Relaxed structures: I4mm BaSrTi2O6(100) [perovskite (110)] on Cc BiScO3(010)

2 cells of BaSrTi2O6(100) on 1 of BiScO3(010), with [01-1] along [100]; the film is strained by +4.8% and +1.4% in the plane and −0.9% along its normal. The learned potential PET-MAD placed the film on the substrate, for up to three pairs of terminations. DFT then relaxed up to 6 Å on each side of the interface, with the rest of the substrate held and the rest of the film rigid, and the same atoms of each slab alone.

The strained slab of I4mm BaSrTi2O6(100) [perovskite (110)] alone (14 Ba, 84 O, 14 Sr and 28 Ti atoms), relaxed in r2SCAN+rVV10:
140
Lattice="9.8554 0 0 3.1643 9.5394 0 0 0 32" pbc="T T F"
O 9.182 4.714 6.642
O 5.84 9.477 6.643
O 4.263 4.363 6.671
O 10.776 9.134 6.673
Ba 6.739 4.581 7.592
Ba 3.399 9.34 7.595
O 8.344 2.167 7.745
O 4.988 6.932 7.75
Ti 6.945 0.744 7.792
Sr 3.438 2.202 7.783
Ti 9.892 3.638 7.806
O 1.773 4.564 7.8
Ti 3.595 5.511 7.792
Sr 9.948 6.967 7.783
Ti 6.557 8.41 7.812
O 8.286 9.345 7.801
O 1.113 2.005 8.929
O 5.737 2.366 8.949
O 7.622 6.783 8.917
O 2.385 7.129 8.95
O 9.196 4.436 9.285
O 4.191 4.716 9.302
O 5.854 9.204 9.287
O 10.705 9.492 9.302
Ti 5.234 3.356 10.446
Ti 11.742 8.123 10.447
Ti 1.891 1.061 10.496
O 3.384 2.182 10.481
Sr 8.448 2.156 10.472
Ba 1.798 4.598 10.521
O 6.656 4.566 10.461
Ti 8.399 5.83 10.496
Sr 5.1 6.925 10.472
O 9.889 6.954 10.479
O 3.313 9.325 10.462
Ba 8.31 9.369 10.523
O 5.885 2.205 11.792
O 0.892 2.251 11.803
O 2.534 6.971 11.793
O 7.402 7.021 11.802
O 4.205 4.589 11.938
O 9.108 4.688 11.902
O 10.716 9.358 11.938
O 5.764 9.454 11.905
Ti 6.883 0.956 13.245
Sr 3.547 2.179 13.248
O 8.309 2.198 13.223
Ti 10.133 3.34 13.245
O 1.702 4.587 13.23
Ba 6.756 4.566 13.241
Ti 3.537 5.726 13.245
Sr 10.057 6.949 13.248
O 4.964 6.968 13.223
Ti 6.787 8.109 13.245
Ba 3.411 9.336 13.241
O 8.212 9.357 13.23
O 0.917 2.234 14.595
O 5.843 2.231 14.617
O 4.191 4.629 14.592
O 9.125 4.617 14.629
O 2.498 7 14.617
O 7.427 7.003 14.595
O 5.779 9.387 14.629
O 10.7 9.399 14.592
Ti 1.955 0.956 16.01
O 3.382 2.198 15.987
Sr 8.475 2.179 16.012
Ti 5.205 3.34 16.009
Ba 1.829 4.566 16.006
O 6.63 4.587 15.994
Ti 8.465 5.726 16.01
Sr 5.129 6.949 16.012
O 9.892 6.968 15.987
Ti 11.715 8.109 16.009
Ba 8.339 9.336 16.006
O 3.284 9.357 15.994
O 0.915 2.231 17.381
O 5.845 2.234 17.359
O 4.197 4.617 17.393
O 9.118 4.629 17.356
O 2.499 7.003 17.359
O 7.425 7 17.381
O 5.773 9.399 17.356
O 10.707 9.387 17.393
Ti 6.883 0.956 18.774
Sr 3.547 2.179 18.776
O 8.309 2.198 18.752
Ti 10.133 3.34 18.774
O 1.702 4.587 18.759
Ba 6.756 4.566 18.77
Ti 3.537 5.726 18.774
Sr 10.057 6.949 18.776
O 4.964 6.968 18.752
Ti 6.787 8.109 18.774
Ba 3.411 9.336 18.77
O 8.212 9.357 18.759
O 0.917 2.234 20.123
O 5.843 2.231 20.146
O 4.191 4.629 20.121
O 2.498 7 20.146
O 7.427 7.003 20.123
O 10.7 9.399 20.121
O 9.125 4.617 20.157
O 5.779 9.387 20.157
Ti 1.968 0.959 21.549
O 3.412 2.152 21.519
Sr 8.47 2.221 21.495
Ti 5.174 3.429 21.534
Ba 1.837 4.562 21.501
O 6.605 4.585 21.54
Ti 8.478 5.729 21.549
O 9.922 6.922 21.519
Sr 5.125 6.991 21.495
Ti 11.684 8.199 21.534
Ba 8.347 9.331 21.501
O 3.26 9.354 21.54
O 6.044 2.118 22.744
O 0.905 2.263 22.719
O 2.699 6.888 22.744
O 7.415 7.033 22.719
O 9.026 4.72 23.002
O 5.681 9.49 23.002
O 4.301 4.326 23.11
O 10.811 9.096 23.11
Ti 6.688 1.221 24.195
Sr 3.568 2.09 24.232
Ti 10.29 3.123 24.235
O 1.673 4.584 24.234
Ti 3.343 5.991 24.195
Sr 10.078 6.86 24.232
Ti 6.945 7.893 24.235
O 8.183 9.353 24.234
O 8.413 2.127 24.256
O 5.067 6.897 24.256
Ba 6.722 4.553 24.43
Ba 3.377 9.322 24.43
O 1.253 2.056 25.342
O 7.763 6.826 25.342
O 5.85 2.176 25.384
O 2.504 6.946 25.384
